Relaxed structures: amorphous SiO2/HfO2 with an oxide layer of 50% P and 50% Sr

Each slab has the added oxide between SiO2 below and HfO2 above. Learned potentials melted, quenched and relaxed it. DFT then relaxed only its middle, for up to 12 steps.

A slab (Hf24O110P4Si24Sr4), relaxed in r2SCAN:
166
Lattice="10.5 0 0 0 10.5 0 0 0 30" pbc="T T F"
O 8.882 0.385 5.125
O 0.942 1.291 5.218
O 0.524 9.231 5.348
O 6.196 0.616 5.437
O 3.593 0.827 5.352
O 0.556 6.672 5.579
Si 10.387 0.167 5.705
O 7.774 2.646 5.918
O 2.601 3.229 5.86
Si 7.65 1.052 5.971
Si 2.325 1.642 5.961
O 9.667 4.363 6.076
O 2.803 8.039 6.084
Si 1.197 8.036 6.2
Si 4.857 0.524 6.336
O 7.023 5.058 6.341
O 5.389 7.23 6.267
Si 0.125 5.529 6.646
Si 8.195 3.984 6.697
O 4.294 5.002 6.672
Si 5.708 5.776 6.929
Si 4.173 8.086 6.945
O 4.696 9.592 7.037
Si 2.924 4.26 7.075
O 10.269 0.291 7.315
O 1.544 5.079 7.306
O 7.701 0.554 7.523
O 2.305 1.253 7.564
O 4.858 1.587 7.594
O 9.619 6.216 7.74
O 0.794 8.129 7.798
O 8.791 8.791 8.22
Si 8.999 10.402 8.225
O 8.339 3.732 8.294
O 3.883 7.493 8.438
Si 3.509 1.893 8.471
O 3.242 3.494 8.48
O 5.988 5.991 8.516
Si 9.894 7.629 8.476
Si 4.853 6.622 9.493
O 0.093 3.66 9.564
O 9.382 0.56 9.684
Si 8.978 3.997 9.7
O 3.436 1.323 9.938
O 10.192 7.352 10.05
O 8.634 5.446 10.238
O 3.818 5.652 10.219
Sr 2.812 9.575 10.461
O 5.672 7.458 10.622
O 8.331 2.832 10.667
O 7.718 9.193 10.718
O 5.094 10.043 10.781
Si 9.229 1.522 10.994
Si 0.747 3.565 11.07
Si 6.129 8.936 11.165
O 2.339 3.672 11.293
Si 9.716 6.25 11.252
O 0.19 2.064 11.56
Si 3.358 4.952 11.648
Sr 5.057 1.904 11.788
O 10.495 4.823 11.762
O 8.396 0.763 12.163
O 8.503 6.659 12.349
Si 8.103 9.664 12.261
O 4.682 4.416 12.364
O 2.453 6.039 12.394
O 0.258 7.139 12.431
O 6.639 9.089 12.779
O 4.33 7.935 12.88
O 2.472 9.659 12.935
O 9.299 9.095 13.148
Sr 6.163 6.345 13.331
Si 1.326 6.467 13.566
Si 9.314 7.497 13.561
P 3.281 8.612 13.705
O 4.788 0.979 13.909
O 1.3 4.978 14.28
O 2.311 7.572 14.355
Sr 1.732 0.986 14.711
O 10.44 7.003 14.667
O 8.076 7.282 14.692
O 3.876 9.241 15.009
O 0.42 2.88 15.232
Si 4.801 0.151 15.252
P 0.891 4.247 15.606
O 6.139 10.147 16.016
O 3.764 0.889 16.307
O 7.36 5.461 16.28
Hf 9.077 6.761 16.338
O 2.254 4.181 16.355
O 10.34 5.071 16.383
O 9.42 8.851 16.402
O 6.445 3.08 16.507
O 0.804 10.495 16.619
P 6.542 4.497 17.105
P 0.148 9.284 17.196
O 1.048 8.008 17.286
O 5.122 5.035 17.397
O 4.991 8.162 17.757
Hf 6.633 9.318 17.777
O 7.945 7.654 18.004
Hf 3.108 7.804 18.033
O 7.919 0.575 18.066
Hf 3.298 4.136 18.08
Hf 3.514 0.939 18.296
Hf 6.541 2.014 18.33
O 2.354 5.946 18.348
O 2.054 2.441 18.398
O 7.314 4.139 18.442
O 4.631 2.668 18.545
O 2.543 9.647 18.489
O 5.421 0.28 18.642
O 10.196 9.561 18.725
O 9.88 5.911 19.107
O 9.776 2.476 19.395
Hf 8.906 0.649 19.874
Hf 8.922 4.285 19.901
Hf 8.787 7.567 19.879
O 2.899 4.234 20.121
O 2.923 7.707 20.077
O 7.617 9.367 20.127
O 7.313 2.175 20.208
Hf 1.355 5.987 20.152
Hf 1.482 9.482 20.232
O 2.878 0.793 20.293
Hf 1.262 2.453 20.254
O 7.635 5.964 20.411
O 0.331 7.783 20.548
O 0.347 0.596 20.671
O 0.389 4.279 20.713
O 4.901 5.943 21.448
O 4.883 2.452 21.511
O 4.914 9.437 21.46
O 8.36 0.649 21.91
O 8.36 4.046 21.877
Hf 3.971 0.697 22.042
O 2.386 2.507 22.047
Hf 3.919 4.194 21.987
O 2.393 5.996 22.005
Hf 3.959 7.681 22.011
O 8.344 7.764 21.951
O 2.448 9.397 22.039
Hf 6.846 2.437 22.293
Hf 6.845 5.941 22.292
Hf 6.846 9.438 22.296
O 5.956 0.688 22.918
O 10.431 2.429 22.949
O 5.957 4.189 22.911
O 5.955 7.688 22.919
O 10.43 5.934 22.952
O 10.43 9.432 22.96
Hf 9.368 0.686 23.665
Hf 9.369 4.187 23.652
Hf 9.368 7.687 23.661
O 3.008 0.684 23.838
O 3.01 4.188 23.837
O 3.012 7.687 23.849
Hf 1.681 2.433 23.885
Hf 1.682 5.935 23.887
Hf 1.683 9.432 23.891
O 8.154 2.436 24.012
O 8.152 5.931 24.008
O 8.151 9.432 24.018
O 0.642 0.687 24.734
O 0.643 4.182 24.725
O 0.641 7.681 24.733

A slab (Hf24O110P4Si24Sr4), relaxed in r2SCAN:
166
Lattice="10.5 0 0 0 10.5 0 0 0 30" pbc="T T F"
O 8.595 2.858 5.357
O 0.786 3.398 5.533
O 10.207 0.818 5.621
O 5.875 2.416 5.678
O 2.65 5.409 5.695
O 3.262 2.797 5.832
O 3.583 8.041 5.905
O 1.741 9.798 5.897
Si 10.053 2.413 5.959
O 4.184 0.282 6.117
Si 2.167 3.931 6.236
Si 7.246 3.088 6.258
O 9.866 8.601 6.315
Si 4.482 1.883 6.362
Si 0.245 10.005 6.431
O 7.181 4.684 6.54
O 5.073 6.066 6.469
Si 3.532 6.531 6.509
O 7.477 7.368 6.507
Si 3.209 9.513 6.492
Si 6.567 6.095 7.043
Si 8.673 8.107 7.339
O 10.048 2.59 7.569
O 7.49 2.323 7.667
O 2.063 4.099 7.871
O 4.572 2.184 7.951
O 2.935 6.519 8.03
O 0.291 10.341 8.021
O 3.147 9.309 8.095
O 8.343 9.506 8.134
Si 8.811 2.454 8.589
O 8.938 7.068 8.608
O 6.499 6.269 8.665
Si 2.335 5.307 8.941
Si 9.527 10.202 9.031
O 4.862 0.083 9.521
O 8.997 1.142 9.506
Si 4.827 1.705 9.463
O 9.066 3.736 9.538
O 0.736 5.5 9.519
Si 7.695 6.857 9.62
Si 3.648 9.513 9.604
O 6.184 2.276 10.164
Si 9.851 4.95 10.246
O 3.314 5.003 10.164
O 4.244 8.195 10.34
O 9.901 9.277 10.313
O 3.581 2.159 10.398
O 7.201 8.16 10.405
O 2.409 10.001 10.529
O 8.459 5.848 10.63
O 7.072 0.207 11.459
Si 6.573 1.745 11.69
Si 7.15 9.138 11.727
O 10.309 4.657 11.783
Si 3.392 5.186 11.789
Si 10.038 8.804 11.875
Si 3.661 2.141 12.032
Si 4.455 7.954 11.95
O 4.573 6.304 12.057
O 10.43 7.256 12.118
Si 2.25 10.02 12.162
O 2.092 5.964 12.274
O 3.475 3.709 12.444
O 5.125 1.615 12.475
O 5.845 8.59 12.504
O 8.554 8.926 12.533
O 0.703 9.711 12.535
O 2.619 1.04 12.626
O 7.492 2.655 12.575
Si 0.547 5.849 12.621
O 3.235 8.789 12.683
Sr 7.311 5.303 13.077
O 0.45 5.443 14.193
O 5.58 4.247 14.453
O 8.79 6.412 14.718
O 5.992 6.673 14.698
O 9.014 3.941 14.862
O 3.608 5.834 14.954
Sr 7.086 2.421 15.052
P 9.683 5.258 15.143
P 5.085 5.514 15.18
O 6.976 10.322 15.523
O 1.787 9.946 15.561
Sr 2.515 7.574 16.201
Sr 7.544 7.737 16.245
O 10.223 5.421 16.538
O 4.99 9.168 16.634
P 0.775 10.235 16.617
O 0.177 1.156 16.71
O 5.352 5.345 16.698
O 10.195 9.098 16.669
P 5.98 10.356 16.655
O 5.402 1.287 16.764
O 1.42 9.998 18.076
O 6.674 10.058 18.05
O 8.92 3.523 18.404
O 0.934 3.611 18.437
O 1.018 7.013 18.372
O 3.702 7.11 18.417
O 6.26 7.096 18.443
O 8.934 7.087 18.437
O 3.684 3.581 18.48
O 6.201 3.553 18.471
Hf 10.205 1.941 18.632
O 9.277 0.048 18.726
O 4.022 0.063 18.728
Hf 4.907 1.975 18.745
Hf 5.069 5.297 18.694
Hf 10.281 5.293 18.701
Hf 5.023 8.71 18.838
Hf 10.27 8.674 18.793
O 1.242 1.632 19.926
Hf 7.733 0.006 20.012
O 6.482 1.621 19.99
Hf 7.605 3.532 19.959
Hf 2.318 3.562 19.963
Hf 2.354 7.012 19.991
Hf 7.607 7.033 20.005
Hf 2.446 10.48 19.994
O 1.193 5.313 20.23
O 6.475 5.303 20.211
O 1.222 8.802 20.25
O 6.476 8.856 20.265
O 8.991 1.878 20.438
O 3.731 5.32 20.391
O 8.996 5.28 20.373
O 3.707 1.875 20.462
O 3.742 8.711 20.464
O 8.997 8.712 20.465
O 2.593 0.038 22.111
O 7.843 0.044 22.105
O 2.589 3.542 22.109
O 7.838 3.544 22.107
O 2.592 7.042 22.112
O 7.841 7.035 22.109
O 5.121 0.038 22.298
O 10.369 0.037 22.308
O 5.116 3.538 22.299
O 10.367 3.538 22.312
O 5.118 7.039 22.3
O 10.369 7.032 22.31
Hf 4.003 1.788 22.59
Hf 9.254 1.788 22.593
Hf 4.002 5.288 22.589
Hf 9.252 5.285 22.599
Hf 4.002 8.789 22.593
Hf 9.256 8.785 22.592
Hf 1.34 0.036 23.697
Hf 6.59 0.038 23.689
Hf 1.341 3.536 23.698
Hf 6.587 3.537 23.69
Hf 1.34 7.035 23.699
Hf 6.587 7.037 23.691
O 0.191 1.786 24.123
O 2.633 1.787 24.063
O 5.44 1.788 24.116
O 7.881 1.79 24.062
O 0.193 5.285 24.13
O 2.636 5.288 24.066
O 5.44 5.288 24.115
O 7.882 5.287 24.07
O 0.191 8.784 24.122
O 2.634 8.79 24.069
O 5.441 8.789 24.117
O 7.882 8.791 24.059

A slab (Hf24O110P4Si24Sr4), relaxed in r2SCAN:
166
Lattice="10.5 0 0 0 10.5 0 0 0 30" pbc="T T F"
O 2.804 2.815 5.394
O 8.186 3.61 5.375
O 5.684 2.677 5.541
O 4.209 0.537 5.605
O 9.304 6.249 5.632
O 0.268 4.088 5.715
O 7.726 0.898 5.759
O 0.856 7.983 5.816
Si 4.201 2.12 5.967
Si 7.235 2.443 6.05
Si 9.264 4.665 6.048
O 6.186 9.282 6.037
O 3.549 8.567 6.125
O 8.827 8.846 6.058
Si 1.425 3.113 6.285
Si 9.853 7.605 6.368
Si 4.667 9.713 6.426
Si 7.643 9.903 6.451
O 0.707 1.694 6.679
Si 2.077 8.446 6.8
O 1.689 9.894 7.405
O 4.124 2.274 7.573
O 8.797 4.752 7.603
O 7.365 2.613 7.672
O 1.978 3.761 7.671
Si 0.971 0.713 7.962
O 2.145 7.383 8.033
O 10.065 7.369 7.994
O 4.688 10.034 8.014
O 7.71 10.076 8.061
Si 2.926 2.761 8.54
Si 7.881 3.848 8.59
O 10.11 0.345 8.725
O 6.596 4.962 8.839
O 1.993 1.491 8.97
Si 0.854 7.152 8.997
O 6.096 7.856 9.166
Si 8.686 10.364 9.336
Si 5.132 9.219 9.397
O 3.584 3.622 9.729
O 0.931 5.683 9.716
Si 6.599 6.359 9.753
O 8.593 3.631 10.007
O 0.826 8.266 10.145
O 5.655 0.039 10.248
O 8.175 6.225 10.273
O 8.676 9.048 10.277
O 8.253 1.052 10.356
O 3.928 8.712 10.389
O 5.63 6.134 11.034
Si 8.531 4.859 11.108
Si 3.517 3.454 11.328
Si 0.993 5.28 11.293
O 3.838 1.862 11.52
Si 5.108 0.842 11.566
O 2.027 4.074 11.714
O 9.997 4.915 11.795
Si 0.973 8.172 11.752
Si 7.942 1.129 11.943
Si 8.553 8.72 11.884
Si 3.664 8.867 12.006
O 1.493 6.633 12.064
O 6.393 1.626 12.162
O 7.342 4.515 12.155
O 2.091 9.234 12.205
O 4.558 4.236 12.277
Si 5.887 5.249 12.383
O 7.572 7.618 12.393
O 10.084 8.543 12.43
O 4.597 10.14 12.55
O 7.973 10.121 12.579
O 8.996 1.983 12.802
O 4.062 7.688 12.966
O 5.779 5.802 13.877
Sr 6.118 8.529 13.915
Sr 3.179 5.912 14.27
Hf 9.903 1.808 14.56
O 0.839 6.575 14.677
O 1.251 2.571 14.845
O 9.165 7.98 15.141
P 10.229 6.944 15.584
O 9.543 0.253 15.655
O 9.137 3.072 15.685
O 3.387 3.335 15.888
O 9.378 5.735 16.039
Sr 6.915 5.861 16.004
O 5.225 7.618 16.053
O 3.514 9.454 16.142
P 1.935 3.061 16.16
O 1.194 4.288 16.74
P 4.023 8.201 16.794
O 3.005 7.02 16.89
O 0.272 7.663 16.9
Hf 9.341 9.226 16.857
Sr 4.136 1.137 17.183
O 1.76 1.871 17.176
Hf 9.545 4.107 17.324
O 7.588 8.651 17.441
O 7.602 4.126 17.592
O 4.481 8.55 18.276
O 6.023 0.473 18.396
Hf 1.767 6.282 18.387
O 6.109 6.14 18.507
O 10.153 9.916 18.615
O 10.013 2.621 18.671
O 10.306 5.709 18.674
O 4.719 3.056 18.757
Hf 1.041 1.111 19.009
Hf 6.436 7.984 19.008
O 2.668 10.426 19.137
Hf 6.325 4.25 19.188
O 2.683 4.915 19.351
O 2.282 7.637 19.688
P 6.457 0.831 19.784
O 7.253 2.181 19.843
O 8.154 7.679 20.008
O 2.016 2.242 20.178
Hf 3.511 9.012 20.22
O 7.454 10.215 20.193
Hf 3.556 3.448 20.303
O 8.046 4.588 20.273
Hf 9.306 9.451 20.431
Hf 9.184 2.861 20.499
Hf 9.414 6.112 20.456
O 5.297 8.204 20.701
O 5.301 0.875 20.79
O 10.195 0.894 20.779
O 5.279 4.386 20.922
O 10.451 7.883 20.934
O 10.443 4.357 20.97
O 3.945 2.655 22.541
O 9.196 2.663 22.544
O 3.951 6.161 22.54
O 9.199 6.16 22.545
O 3.949 9.666 22.544
O 9.2 9.66 22.544
O 1.224 2.661 22.74
O 6.474 2.658 22.738
O 1.227 6.159 22.734
O 6.477 6.161 22.741
O 1.226 9.66 22.742
O 6.479 9.661 22.735
Hf 0.112 0.909 23.028
Hf 5.359 0.909 23.028
Hf 0.11 4.41 23.028
Hf 5.363 4.409 23.024
Hf 0.112 7.909 23.028
Hf 5.364 7.911 23.026
Hf 2.697 2.659 24.127
Hf 7.945 2.659 24.128
Hf 2.698 6.158 24.123
Hf 7.949 6.159 24.131
Hf 2.698 9.659 24.129
Hf 7.947 9.66 24.128
O 3.991 0.911 24.503
O 9.239 0.912 24.499
O 3.992 4.409 24.494
O 9.242 4.411 24.503
O 3.992 7.911 24.495
O 9.242 7.91 24.501
O 1.549 0.91 24.555
O 6.798 0.909 24.554
O 1.551 4.412 24.553
O 6.8 4.409 24.552
O 1.551 7.907 24.554
O 6.801 7.913 24.556

A slab (Hf24O110P4Si24Sr4), relaxed in r2SCAN:
166
Lattice="10.5 0 0 0 10.5 0 0 0 30" pbc="T T F"
O 7.322 1.73 5.374
O 6.641 9.567 5.454
O 9.236 10.458 5.483
O 7.495 7.1 5.64
O 0.609 8.67 5.599
O 7.77 4.581 5.692
O 1.306 0.767 5.843
Si 7.697 0.242 5.926
O 10.034 6.24 5.905
O 4.83 7.526 6.042
O 2.22 6.694 6.099
Si 0.179 10.134 6.137
Si 6.352 8.117 6.186
O 3.028 2.708 6.313
Si 7.357 3.101 6.28
Si 8.454 5.959 6.282
O 4.219 4.967 6.402
Si 0.727 7.261 6.4
Si 3.73 6.478 6.666
O 5.844 3.1 6.898
Si 1.938 1.7 7.015
Si 4.263 3.494 7.069
O 8.655 2.882 7.209
O 7.672 0.173 7.56
O 0.671 2.4 7.815
O 6.643 8.289 7.769
O 0.143 10.117 7.768
O 8.443 6.073 7.915
O 0.541 7.594 8
O 2.887 0.908 8.101
O 3.634 6.554 8.264
Si 9.725 2.888 8.397
Si 7.491 9.409 8.569
O 3.903 3.24 8.661
Si 0.024 8.908 8.848
O 10.012 4.357 9.031
O 8.912 8.841 9.115
Si 3.561 1.789 9.291
Si 9.035 5.594 9.329
O 9.164 2.026 9.648
O 5.037 1.303 9.719
Si 3.458 6.302 9.85
O 6.606 9.734 9.89
O 0.867 9.374 10.136
O 9.955 6.581 10.246
O 7.776 5.173 10.265
O 2.453 1.798 10.448
O 2.811 4.891 10.386
O 2.344 7.339 10.356
Si 6.059 0.529 10.686
O 4.848 6.459 10.698
O 7.385 1.281 11.224
Si 1.639 8.469 11.24
Si 8.933 1.967 11.279
O 0.049 1.685 11.716
Si 10.298 6.476 11.846
O 5.09 0.102 11.941
Si 1.656 1.882 11.861
Si 7.877 4.847 11.861
O 8.545 3.38 12.012
Si 2.408 4.769 11.959
O 2.859 9.089 12.06
O 1.012 5.501 12.234
O 0.433 7.929 12.216
Si 5.102 6.116 12.288
O 2.087 3.305 12.485
O 6.351 4.994 12.454
O 8.914 5.946 12.512
O 3.719 5.31 12.803
Si 3.676 10.287 12.806
O 2.489 0.904 12.854
O 8.728 0.465 13.167
O 5.352 7.335 13.247
Sr 6.67 9.329 13.632
O 4.274 9.916 14.205
P 9.351 0.568 14.541
O 8.339 7.817 14.617
O 10.372 1.615 14.805
O 10.128 9.65 14.807
Sr 5.551 3.833 15.02
O 7.948 4.012 15.156
Sr 3.843 7.883 15.356
P 9.524 8.315 15.394
O 0.219 7.377 15.506
O 8.185 0.534 15.568
O 10.398 4.583 15.813
P 8.908 4.36 16.237
O 5.516 5.991 16.279
O 5.684 1.747 16.4
O 6.212 8.924 16.374
Sr 1.27 2.525 16.525
O 3.675 3.592 16.672
O 2.628 6.127 16.759
O 8.967 8.609 16.808
O 2.585 9.322 16.809
O 8.563 5.725 16.946
Hf 6.791 0.229 17.013
Hf 0.732 6.101 17.062
Hf 6.94 7.149 17.06
O 8.984 3.244 17.344
O 2.768 1.014 18.028
Hf 4.447 2.298 18.019
Hf 4.109 5.366 17.976
P 2.156 10.062 18.035
O 0.602 10.349 18.017
O 5.712 3.982 18.389
O 0.67 4.494 18.418
O 5.48 7.011 18.517
O 0.392 7.489 18.474
O 5.57 0.636 18.634
O 8.079 0.038 18.704
Hf 9.605 9.136 18.795
O 7.937 7.802 18.948
O 3.339 3.659 19.221
Hf 9.395 3.675 19.331
O 2.493 9.272 19.325
O 2.815 6.163 19.526
O 8.162 5.085 19.851
O 7.948 2.432 19.977
Hf 6.76 0.723 20.218
Hf 6.511 4.031 20.231
Hf 1.775 4.337 20.231
Hf 6.478 7.506 20.208
Hf 1.536 7.618 20.196
O 0.327 2.877 20.499
O 10.471 9.029 20.581
O 5.497 2.272 20.701
O 5.906 9.336 20.675
O 5.562 5.766 20.764
O 0.504 5.884 20.762
O 6.809 7.59 22.349
O 1.56 0.591 22.361
O 6.809 0.591 22.35
O 1.559 4.089 22.357
O 6.807 4.094 22.351
O 1.561 7.595 22.356
O 4.282 0.595 22.543
O 4.278 4.092 22.542
O 9.531 7.595 22.545
O 9.534 0.592 22.55
O 9.533 4.093 22.55
O 4.283 7.592 22.55
Hf 0.15 2.343 22.842
Hf 5.398 2.344 22.83
Hf 0.146 5.845 22.836
Hf 5.395 5.841 22.832
Hf 0.15 9.342 22.841
Hf 5.398 9.344 22.83
Hf 2.816 0.591 23.942
Hf 8.062 0.591 23.936
Hf 2.812 4.09 23.94
Hf 8.059 4.092 23.937
Hf 2.812 7.592 23.941
Hf 8.059 7.591 23.935
O 1.517 2.343 24.318
O 6.766 2.345 24.303
O 1.514 5.846 24.308
O 6.762 5.843 24.307
O 1.52 9.341 24.316
O 6.766 9.343 24.304
O 3.961 2.342 24.359
O 9.207 2.342 24.363
O 3.956 5.838 24.361
O 9.204 5.845 24.36
O 3.962 9.345 24.36
O 9.208 9.34 24.363

A slab (Hf24O110P4Si24Sr4), relaxed in r2SCAN:
166
Lattice="10.5 0 0 0 10.5 0 0 0 30" pbc="T T F"
O 2.17 0.05 5.419
O 4.675 0.869 5.445
O 9.89 1.242 5.379
O 7.197 1.579 5.622
O 4.207 8.718 5.781
O 5.341 3.475 5.9
Si 3.661 10.243 6.049
Si 0.76 0.581 6.072
Si 5.706 1.906 6.164
O 4.379 6.017 6.159
O 2.787 3.875 6.261
Si 8.631 1.666 6.372
Si 4.265 4.461 6.614
Si 4.683 7.5 6.771
O 0.191 9.733 6.779
O 0.354 4.46 6.929
O 1.183 1.843 6.997
O 8.65 3.185 6.961
O 6.298 7.531 7.033
Si 1.56 3.396 7.208
O 8.454 5.859 7.336
O 8.646 0.603 7.614
Si 9.352 4.511 7.565
O 3.704 10.429 7.674
O 5.608 1.663 7.781
Si 7.62 7.162 7.92
O 8.622 8.437 7.917
Si 9.533 9.768 7.921
O 3.813 7.754 8.127
O 4.452 4.374 8.238
Si 4.726 0.668 8.705
O 2.054 3.38 8.754
O 9.582 4.357 9.161
O 1.382 8.272 9.214
Si 2.937 8.494 9.215
Si 3.585 3.448 9.342
O 7.023 6.757 9.39
O 10.077 10.105 9.39
O 5.945 10.358 9.465
O 4.017 1.886 9.571
O 0.926 6.04 9.954
O 3.506 9.838 9.986
Si 10.179 5.135 10.417
O 8.001 9.078 10.655
O 3.584 4.217 10.758
Si 1.235 7.414 10.777
O 3.021 7.703 10.818
Si 9.556 9.629 10.818
Si 7.476 6.225 10.852
O 9.074 6.229 10.88
Si 6.546 9.816 10.867
O 6.869 4.757 11.369
O 0.138 8.545 11.384
O 5.367 8.887 11.506
Si 3.78 9.097 11.477
O 0.126 4.339 11.751
O 9.489 0.366 11.864
O 6.856 0.432 12.002
O 6.883 6.947 12.21
Si 3.801 4.103 12.377
O 1.311 6.693 12.358
Si 6.285 5.502 12.735
O 3.047 9.643 12.735
O 4.687 5.438 12.846
Si 8.218 0.354 12.898
O 4.464 2.785 12.888
Si 0.99 5.163 12.875
O 2.367 4.375 13.144
O 8.152 1.715 13.809
O 8.423 9.545 13.792
Sr 0.965 8.886 13.902
Sr 3.494 1.135 14.13
O 6.938 5.072 14.178
O 0.158 5.292 14.242
O 1.034 0.948 14.319
O 7.287 7.286 15.215
P 8.116 1.778 15.373
P 7.266 5.803 15.531
O 10.059 7.503 15.536
P 0.367 0.96 15.67
O 9.662 2.013 15.729
Si 10.227 5.894 15.695
O 2.756 8.913 15.761
Hf 8.504 8.908 15.762
O 7.295 2.872 15.915
O 10.291 10.067 15.934
O 7.703 0.432 15.958
O 8.673 5.328 15.99
O 4.2 0.481 16.342
Sr 3.606 6.538 16.514
O 6.212 5.461 16.579
O 1.299 1.442 16.763
O 0.79 5.393 16.778
P 3.712 9.61 16.767
O 4.884 8.619 16.944
O 7.752 8.788 17.519
Sr 6.301 1.731 17.964
O 2.899 9.726 18.133
O 4.76 3.568 18.475
O 2.28 6.851 18.541
O 10.207 3.337 18.645
O 2.171 3.487 18.629
O 4.858 6.788 18.628
O 10.291 7.05 18.72
O 0.117 10.339 18.746
Hf 1.038 1.787 18.781
Hf 6.04 5.08 18.785
Hf 6.258 8.423 18.789
Hf 0.957 5.14 18.881
O 5.485 10.256 18.92
Hf 1.192 8.58 19.005
O 7.482 3.85 19.144
O 7.352 6.567 19.269
O 8.048 1.388 19.693
O 2.604 1.389 19.945
Hf 3.652 3.314 20.117
Hf 8.959 3.169 20.177
Hf 3.607 6.841 20.237
Hf 8.991 7.06 20.211
O 7.867 8.852 20.165
Hf 3.987 10.366 20.184
Hf 9.15 10.376 20.206
O 2.427 5.147 20.424
O 2.546 8.657 20.438
O 10.027 5.139 20.54
O 5.055 5.087 20.631
O 10.422 1.64 20.665
O 4.957 1.681 20.699
O 5.077 8.472 20.669
O 10.401 8.615 20.695
O 3.901 3.36 22.316
O 9.152 3.354 22.312
O 3.894 6.869 22.32
O 9.146 6.864 22.313
O 3.892 10.367 22.317
O 9.142 10.364 22.311
O 1.179 3.361 22.504
O 6.429 3.362 22.504
O 1.172 6.863 22.511
O 6.421 6.865 22.514
O 1.17 10.365 22.511
O 6.42 10.363 22.512
Hf 0.057 1.613 22.796
Hf 5.307 1.614 22.799
Hf 0.063 5.109 22.795
Hf 5.312 5.111 22.801
Hf 0.057 8.614 22.797
Hf 5.305 8.615 22.805
Hf 2.645 3.361 23.898
Hf 7.896 3.359 23.895
Hf 2.643 6.864 23.902
Hf 7.896 6.862 23.898
Hf 2.641 10.365 23.901
Hf 7.893 10.362 23.897
O 1.493 1.617 24.326
O 3.936 1.614 24.274
O 6.745 1.615 24.325
O 9.186 1.608 24.27
O 1.499 5.111 24.325
O 3.939 5.113 24.27
O 6.751 5.11 24.325
O 9.19 5.108 24.263
O 1.494 8.614 24.324
O 3.934 8.619 24.277
O 6.746 8.613 24.327
O 9.186 8.614 24.268
